Relaxed structures: Pm-3n Mo3Si(111) on I41/amd Sn(101)

2 cells of Mo3Si(111) on 4 of Sn(101), with [10-1] along [10-1]; the film is strained by −2.4% and −3.7% in the plane and +2.5% along its normal. The learned potential PET-MAD placed the film on the substrate, for up to three pairs of terminations. DFT then relaxed up to 6 Å on each side of the interface, with the rest of the substrate held and the rest of the film rigid, and the same atoms of each slab alone.

The interface (54 Mo, 18 Si and 40 Sn atoms), relaxed in r2SCAN+rVV10:
112
Lattice="4.997 4.3863 0 -7.7005 8.7727 0 0 0 40.32" pbc="T T F"
Sn 0.109 3.974 7.415
Sn -3.741 8.36 7.415
Sn 0.682 8.36 7.415
Sn -3.168 12.746 7.415
Sn -2.132 5.889 8.02
Sn 2.292 5.889 8.02
Sn -5.982 10.275 8.02
Sn -1.558 10.275 8.02
Sn -1.006 2.998 10.083
Sn 3.417 2.998 10.083
Sn -4.857 7.385 10.083
Sn -0.433 7.385 10.083
Sn -3.209 4.948 10.747
Sn 1.215 4.948 10.747
Sn -7.059 9.334 10.747
Sn -2.636 9.334 10.747
Sn 2.294 2.013 12.877
Sn -1.557 6.4 12.877
Sn 2.867 6.4 12.877
Sn -0.983 10.786 12.877
Sn 0.082 3.955 13.576
Sn 4.505 3.955 13.576
Sn -3.768 8.341 13.576
Sn 0.655 8.341 13.576
Sn -2.705 5.417 15.704
Sn -2.163 9.635 15.833
Sn 0.928 1.034 15.873
Sn -4.451 11.503 15.96
Sn 1.472 5.067 16.091
Sn -5.133 7.353 16.114
Sn -1.5 2.805 16.247
Sn -0.488 7.238 16.223
Sn -3.599 6.255 18.434
Sn -3.806 12.107 18.627
Sn 0.491 1.547 18.777
Sn -1.651 9.846 18.805
Sn 1.171 4.667 19.145
Sn -2.24 3.099 19.232
Sn -0.342 7.248 19.186
Sn -5.111 8.612 19.93
Mo 2.29 2.555 20.831
Mo -3.986 4.802 20.838
Mo 3.548 5.225 20.828
Mo -2.719 7.51 20.79
Mo -1.065 5.089 20.894
Mo -2.448 11.544 20.919
Si -0.086 2.816 21.723
Si -1.381 9.428 21.786
Mo 1.537 4.873 22.228
Mo -2.654 3.233 22.257
Mo -0.41 6.986 22.273
Mo -4.742 7.06 22.301
Mo -6.804 9.127 22.304
Mo -4.014 9.844 22.319
Si 3.699 3.572 23
Si -2.619 5.767 22.993
Mo -1.332 1.747 23.745
Mo 1.513 2.278 23.743
Mo -0.38 4.483 23.739
Mo -2.664 8.334 23.763
Mo 0.194 8.851 23.761
Mo -1.715 11.066 23.779
Si 1.159 6.482 24.43
Si -5.194 8.692 24.445
Mo -0.033 0.284 25.171
Mo -2.284 4.113 25.169
Mo 2.121 4.118 25.172
Mo -4.212 6.31 25.186
Mo -1.368 6.862 25.171
Mo -3.64 10.699 25.176
Si -0.064 2.837 25.914
Si -1.412 9.42 25.921
Mo -0.097 5.401 26.625
Mo 2.744 5.949 26.626
Mo -6.446 7.595 26.625
Mo -3.604 8.142 26.626
Mo 0.816 8.146 26.627
Mo -5.533 10.339 26.627
Si 3.721 3.575 27.349
Si -2.628 5.768 27.349
Mo 0.27 1.189 28.07
Mo -1.657 3.401 28.069
Mo 1.194 3.944 28.069
Mo -5.155 6.138 28.069
Mo -1.082 7.768 28.07
Mo -3.009 9.98 28.069
Si 1.152 6.503 28.791
Si -5.197 8.697 28.791
Mo 2.474 2.476 29.495
Mo -3.875 4.67 29.495
Mo -1.043 5.237 29.497
Mo 3.366 5.218 29.496
Mo -2.983 7.411 29.496
Mo -2.394 11.816 29.497
Si -0.065 2.849 30.201
Si -1.417 9.429 30.201
Mo -2.548 3.164 30.959
Mo 1.411 4.843 30.971
Mo -4.938 7.037 30.971
Mo -0.42 7.126 30.969
Mo -6.769 9.32 30.969
Mo -3.9 9.744 30.959
Si 3.71 3.584 31.59
Si -2.639 5.777 31.59
Mo -1.236 1.667 32.314
Mo 1.549 2.423 32.321
Mo -0.537 4.472 32.32
Mo -2.588 8.246 32.314
Mo 0.198 9.002 32.321
Mo -1.889 11.052 32.32
Si 1.148 6.518 32.958
Si -5.201 8.711 32.958

The strained slab of Pm-3n Mo3Si(111) alone (54 Mo and 18 Si atoms), relaxed in r2SCAN+rVV10:
72
Lattice="4.997 4.3863 0 -7.7005 8.7727 0 0 0 25.6" pbc="T T F"
Mo 2.381 2.73 6.748
Mo -3.968 4.923 6.748
Mo 3.588 5.12 6.736
Mo -2.761 7.313 6.736
Mo -1.211 5.021 6.761
Mo -2.563 11.601 6.761
Si -0.086 2.825 7.445
Si -1.437 9.404 7.445
Mo -2.714 3.265 8.083
Mo 1.556 4.908 8.088
Mo -0.465 6.932 8.081
Mo -4.793 7.101 8.088
Mo -6.813 9.125 8.081
Mo -4.066 9.844 8.083
Si 3.696 3.567 8.902
Si -2.653 5.76 8.902
Mo -1.358 1.789 9.567
Mo 1.463 2.257 9.569
Mo -0.378 4.471 9.573
Mo -2.71 8.368 9.567
Mo 0.111 8.837 9.569
Mo -1.73 11.05 9.573
Si 1.122 6.499 10.261
Si -5.227 8.692 10.261
Mo -0.056 0.296 10.995
Mo -2.312 4.107 10.992
Mo 2.084 4.118 10.996
Mo -4.265 6.311 10.996
Mo -1.407 6.875 10.995
Mo -3.664 10.686 10.992
Si -0.095 2.84 11.743
Si -1.447 9.42 11.743
Mo -0.13 5.402 12.444
Mo 2.711 5.95 12.444
Mo -6.479 7.595 12.444
Mo -3.637 8.143 12.444
Mo 0.783 8.146 12.445
Mo -5.566 10.34 12.445
Si 3.688 3.576 13.168
Si -2.661 5.769 13.168
Mo 0.237 1.189 13.889
Mo -1.69 3.401 13.888
Mo 1.161 3.945 13.887
Mo -5.188 6.138 13.887
Mo -1.114 7.769 13.889
Mo -3.042 9.981 13.888
Si 1.119 6.504 14.609
Si -5.23 8.697 14.609
Mo 2.441 2.477 15.313
Mo -3.908 4.67 15.313
Mo -1.076 5.238 15.315
Mo 3.333 5.218 15.315
Mo -3.016 7.412 15.315
Mo -2.427 11.817 15.315
Si -0.098 2.85 16.019
Si -1.45 9.43 16.019
Mo -2.581 3.165 16.778
Mo 1.378 4.844 16.79
Mo -4.971 7.037 16.79
Mo -0.453 7.127 16.787
Mo -6.802 9.32 16.787
Mo -3.933 9.744 16.778
Si 3.677 3.585 17.408
Si -2.672 5.778 17.408
Mo -1.269 1.668 18.132
Mo 1.516 2.423 18.14
Mo -0.57 4.473 18.138
Mo -2.621 8.247 18.132
Mo 0.165 9.003 18.14
Mo -1.922 11.052 18.138
Si 1.115 6.519 18.776
Si -5.234 8.712 18.776

The interface (54 Mo, 18 Si and 40 Sn atoms), relaxed in r2SCAN+rVV10:
112
Lattice="4.997 4.3863 0 -7.7005 8.7727 0 0 0 38.4" pbc="T T F"
Sn 0.109 3.974 6.671
Sn -3.741 8.36 6.671
Sn 0.682 8.36 6.671
Sn -3.168 12.746 6.671
Sn -2.132 5.889 7.276
Sn 2.292 5.889 7.276
Sn -5.982 10.275 7.276
Sn -1.558 10.275 7.276
Sn -1.006 2.998 9.338
Sn 3.417 2.998 9.338
Sn -4.857 7.385 9.338
Sn -0.433 7.385 9.338
Sn -3.209 4.948 10.003
Sn 1.215 4.948 10.003
Sn -7.059 9.334 10.003
Sn -2.636 9.334 10.003
Sn 2.294 2.013 12.132
Sn -1.557 6.4 12.132
Sn 2.867 6.4 12.132
Sn -0.983 10.786 12.132
Sn 0.082 3.955 12.831
Sn 4.505 3.955 12.831
Sn -3.768 8.341 12.831
Sn 0.655 8.341 12.831
Sn -2.805 5.26 15.125
Sn -2.123 9.784 15.085
Sn -1.304 2.667 15.235
Sn 1.467 5.187 15.205
Sn -4.603 11.454 15.239
Sn -6.774 9.498 15.303
Sn -0.677 7.218 15.507
Sn -4.886 7.28 15.538
Sn 0.064 4.037 17.679
Sn -2.954 4.772 18.026
Sn 2.968 2.9 18.077
Sn -2.176 10.193 18.226
Sn 0.694 0.928 18.306
Sn 2.672 5.951 18.324
Sn -4.004 7.633 18.366
Sn -0.645 7.608 18.446
Si 0.2 5.592 19.947
Si -6.163 7.83 19.99
Mo 1.119 3.139 20.32
Mo -0.223 9.784 20.314
Mo -4.444 9.852 20.269
Mo 3.978 4.076 20.37
Mo -2.416 6.243 20.371
Mo 1.849 7.682 20.373
Si -2.362 8.651 21.249
Si -1.03 2.071 21.262
Mo -1.125 4.636 21.849
Mo 1.769 5.055 21.856
Mo -4.563 7.267 21.888
Mo -0.089 7.36 21.866
Mo -6.402 9.569 21.863
Mo -2.48 11.22 21.861
Si 2.767 2.779 22.517
Si -3.588 4.959 22.534
Mo 0.226 3.142 23.311
Mo 4.319 4.791 23.299
Mo -2.037 6.979 23.311
Mo 2.378 6.964 23.307
Mo -3.964 9.175 23.301
Mo -1.123 9.716 23.301
Si 0.187 5.69 23.987
Si -6.162 7.892 23.988
Mo 1.513 1.678 24.73
Mo -2.004 4.415 24.736
Mo 2.422 4.425 24.733
Mo -3.93 6.621 24.73
Mo 0.156 8.253 24.728
Mo -3.35 11.001 24.732
Si -1.024 2.045 25.464
Si -2.376 8.624 25.464
Mo 0.529 4.052 26.186
Mo -1.4 6.249 26.187
Mo 1.44 6.799 26.186
Mo -4.909 8.992 26.186
Mo -0.823 10.632 26.186
Mo -2.751 12.829 26.187
Si 2.753 2.778 26.891
Si -3.596 4.971 26.891
Mo 0.576 1.499 27.628
Mo -1.37 3.707 27.627
Mo 2.712 5.328 27.624
Mo -3.637 7.521 27.624
Mo -0.776 8.078 27.628
Mo -2.722 10.286 27.627
Si 0.186 5.704 28.35
Si -6.163 7.897 28.35
Mo 1.186 3.353 29.058
Mo 4.011 3.852 29.056
Mo -2.337 6.045 29.056
Mo 1.707 7.724 29.057
Mo -4.641 9.917 29.057
Mo -0.166 9.932 29.058
Si -1.034 2.052 29.688
Si -2.386 8.631 29.688
Mo -1.002 4.558 30.513
Mo 1.787 5.245 30.521
Mo -0.235 7.325 30.518
Mo -4.562 7.438 30.521
Mo -6.584 9.518 30.518
Mo -2.354 11.137 30.513
Si 2.75 2.789 31.178
Si -3.599 4.982 31.178
Mo 0.298 2.931 31.802
Mo 4.081 4.845 31.808
Mo -2.268 7.038 31.808
Mo 2.517 7.178 31.799
Mo -3.832 9.371 31.799
Mo -1.054 9.511 31.802

The strained slab of Pm-3n Mo3Si(111) alone (54 Mo and 18 Si atoms), relaxed in r2SCAN+rVV10:
72
Lattice="4.997 4.3863 0 -7.7005 8.7727 0 0 0 25.6" pbc="T T F"
Si 0.204 5.685 6.812
Si -6.145 7.878 6.812
Mo 1.173 3.171 7.419
Mo 3.913 3.949 7.428
Mo -2.436 6.142 7.428
Mo 1.902 7.74 7.414
Mo -0.179 9.75 7.419
Mo -4.447 9.933 7.415
Si -1.007 2.033 8.163
Si -2.359 8.612 8.163
Mo -1.11 4.663 8.796
Mo 1.763 5.053 8.791
Mo -4.586 7.246 8.791
Mo -0.036 7.357 8.788
Mo -6.385 9.55 8.788
Mo -2.462 11.243 8.795
Si 2.772 2.768 9.553
Si -3.577 4.961 9.553
Mo 0.222 3.136 10.277
Mo 4.335 4.792 10.271
Mo -2.014 6.985 10.271
Mo 2.402 6.956 10.271
Mo -3.947 9.149 10.271
Mo -1.129 9.715 10.277
Si 0.199 5.694 10.944
Si -6.15 7.887 10.944
Mo 1.511 1.668 11.697
Mo -1.983 4.408 11.7
Mo 2.432 4.427 11.697
Mo -3.917 6.62 11.697
Mo 0.159 8.248 11.697
Mo -3.335 10.987 11.7
Si -1.014 2.04 12.435
Si -2.366 8.62 12.435
Mo 0.539 4.048 13.158
Mo -1.389 6.245 13.158
Mo 1.45 6.795 13.157
Mo -4.899 8.988 13.157
Mo -0.813 10.628 13.158
Mo -2.741 12.824 13.158
Si 2.763 2.774 13.863
Si -3.585 4.967 13.863
Mo 0.586 1.495 14.6
Mo -1.36 3.703 14.598
Mo 2.723 5.323 14.596
Mo -3.626 7.516 14.596
Mo -0.765 8.074 14.6
Mo -2.712 10.282 14.598
Si 0.197 5.7 15.321
Si -6.152 7.893 15.321
Mo 1.196 3.348 16.029
Mo 4.022 3.847 16.027
Mo -2.327 6.041 16.027
Mo 1.718 7.72 16.028
Mo -4.631 9.913 16.028
Mo -0.156 9.928 16.029
Si -1.024 2.048 16.659
Si -2.375 8.627 16.659
Mo -0.991 4.553 17.484
Mo 1.797 5.241 17.492
Mo -0.224 7.321 17.49
Mo -4.551 7.434 17.492
Mo -6.573 9.514 17.49
Mo -2.343 11.133 17.484
Si 2.76 2.785 18.149
Si -3.589 4.978 18.149
Mo 0.308 2.927 18.773
Mo 4.091 4.84 18.779
Mo -2.258 7.034 18.779
Mo 2.527 7.174 18.77
Mo -3.822 9.367 18.77
Mo -1.044 9.506 18.773
